Relaxed crystal structures

TlInCl6 (C2), relaxed in r2SCAN+rVV10:
{"group": "C2", "cell": {"a": 6.499, "b": 11.239, "c": 6.286, "beta": 109.78}, "sites": [["In", "2a", 0, 0.1667, 0], ["Tl", "2a", 0, 0.8338, 0], ["Cl", "4c", 0.2294, 0.0045, 0.2496], ["Cl", "4c", 0.2394, 0.1719, 0.7557], ["Cl", "4c", 0.252, 0.8235, 0.7538]]}

PbInCl7 (C2/m), relaxed in r2SCAN+rVV10:
{"group": "C2/m", "cell": {"a": 6.291, "b": 26.625, "c": 6.172, "beta": 106.78}, "sites": [["Pb", "4g", 0, 0.0723, 0], ["In", "4g", 0, 0.214, 0], ["Cl", "4i", 0.2426, 0, 0.2515], ["Cl", "8j", 0.232, 0.1458, 0.2466], ["Cl", "8j", 0.2559, 0.219, 0.7559], ["Cl", "8j", 0.2436, 0.0725, 0.7621]]}

PdInCl7 (C2/m), relaxed in r2SCAN+rVV10:
{"group": "C2/m", "cell": {"a": 6.186, "b": 25.009, "c": 5.75, "beta": 87.51}, "sites": [["Pd", "4g", 0, 0.0686, 0], ["In", "4g", 0, 0.2112, 0], ["Cl", "4i", 0.1559, 0, 0.2152], ["Cl", "8j", 0.1593, 0.1344, 0.2237], ["Cl", "8j", 0.3394, 0.2177, 0.7469], ["Cl", "8j", 0.3001, 0.0704, 0.7406]]}

PdInCl7 (C222), relaxed in r2SCAN+rVV10:
{"group": "C222", "cell": {"a": 14.502, "b": 10.071, "c": 6.998}, "sites": [["In", "4e", 0.1249, 0, 0], ["Pd", "4k", 0.25, 0.25, 0.2556], ["Cl", "4i", 0, 0, 0.2479], ["Cl", "8l", 0.2497, 0.0187, 0.2552], ["Cl", "8l", 0.1355, 0.25, 0.0086], ["Cl", "8l", 0.1384, 0.2529, 0.485]]}

PtInCl7 (C222), relaxed in r2SCAN+rVV10:
{"group": "C222", "cell": {"a": 14.595, "b": 10.087, "c": 7.009}, "sites": [["In", "4e", 0.124, 0, 0], ["Pt", "4k", 0.25, 0.25, 0.2549], ["Cl", "4i", 0, 0, 0.2473], ["Cl", "8l", 0.2484, 0.0192, 0.2547], ["Cl", "8l", 0.1362, 0.2502, 0.0099], ["Cl", "8l", 0.1382, 0.253, 0.4842]]}

PdInCl7 (P-1), no spin, relaxed in r2SCAN+rVV10:
{"group": "P-1", "cell": {"a": 11.174, "b": 6.25, "c": 7.141, "alpha": 107.41, "beta": 108.73, "gamma": 81.22}, "sites": [["Pd", "2i", 0.8634, 0.0668, 0.8212], ["In", "2i", 0.5773, 0.2206, 0.9707], ["Cl", "2i", 0.0691, 0.1856, 0.9615], ["Cl", "2i", 0.6599, 0.9406, 0.6889], ["Cl", "2i", 0.7986, 0.3463, 0.0916], ["Cl", "2i", 0.9182, 0.797, 0.5618], ["Cl", "2i", 0.8161, 0.3221, 0.6337], ["Cl", "2i", 0.364, 0.0557, 0.8163], ["Cl", "2i", 0.5087, 0.5103, 0.2523]]}

AuInCl6 (C2), no spin, relaxed in r2SCAN+rVV10:
{"group": "C2", "cell": {"a": 6.864, "b": 10.336, "c": 6.676, "beta": 115.31}, "sites": [["In", "2a", 0, 0.1667, 0], ["Au", "2a", 0, 0.8073, 0], ["Cl", "4c", 0.2196, 0.9676, 0.2258], ["Cl", "4c", 0.2399, 0.6486, 0.2085], ["Cl", "4c", 0.2571, 0.8011, 0.7148]]}

AuInCl6 (C2), no spin, relaxed in r2SCAN+rVV10:
{"group": "C2", "cell": {"a": 6.858, "b": 10.375, "c": 11.758, "beta": 93.49}, "sites": [["Au", "2a", 0, 0, 0], ["Au", "2b", 0, 0.3021, 0.5], ["In", "2a", 0, 0.3589, 0], ["In", "2b", 0, 0.6592, 0.5], ["Cl", "4c", 0.1373, 0.1591, 0.1167], ["Cl", "4c", 0.1384, 0.7933, 0.6475], ["Cl", "4c", 0.1388, 0.4971, 0.1449], ["Cl", "4c", 0.1459, 0.4615, 0.6126], ["Cl", "4c", 0.163, 0.1452, 0.6091], ["Cl", "4c", 0.1658, 0.8414, 0.1068]]}

AuInCl6 (C2), relaxed in r2SCAN+rVV10:
{"group": "C2", "cell": {"a": 6.858, "b": 10.375, "c": 11.758, "beta": 93.49}, "sites": [["Au", "2a", 0, 0, 0], ["Au", "2b", 0, 0.3021, 0.5], ["In", "2a", 0, 0.3589, 0], ["In", "2b", 0, 0.6592, 0.5], ["Cl", "4c", 0.1373, 0.1591, 0.1167], ["Cl", "4c", 0.1384, 0.7933, 0.6475], ["Cl", "4c", 0.1388, 0.4971, 0.1449], ["Cl", "4c", 0.1459, 0.4615, 0.6126], ["Cl", "4c", 0.163, 0.1452, 0.6091], ["Cl", "4c", 0.1658, 0.8414, 0.1068]]}
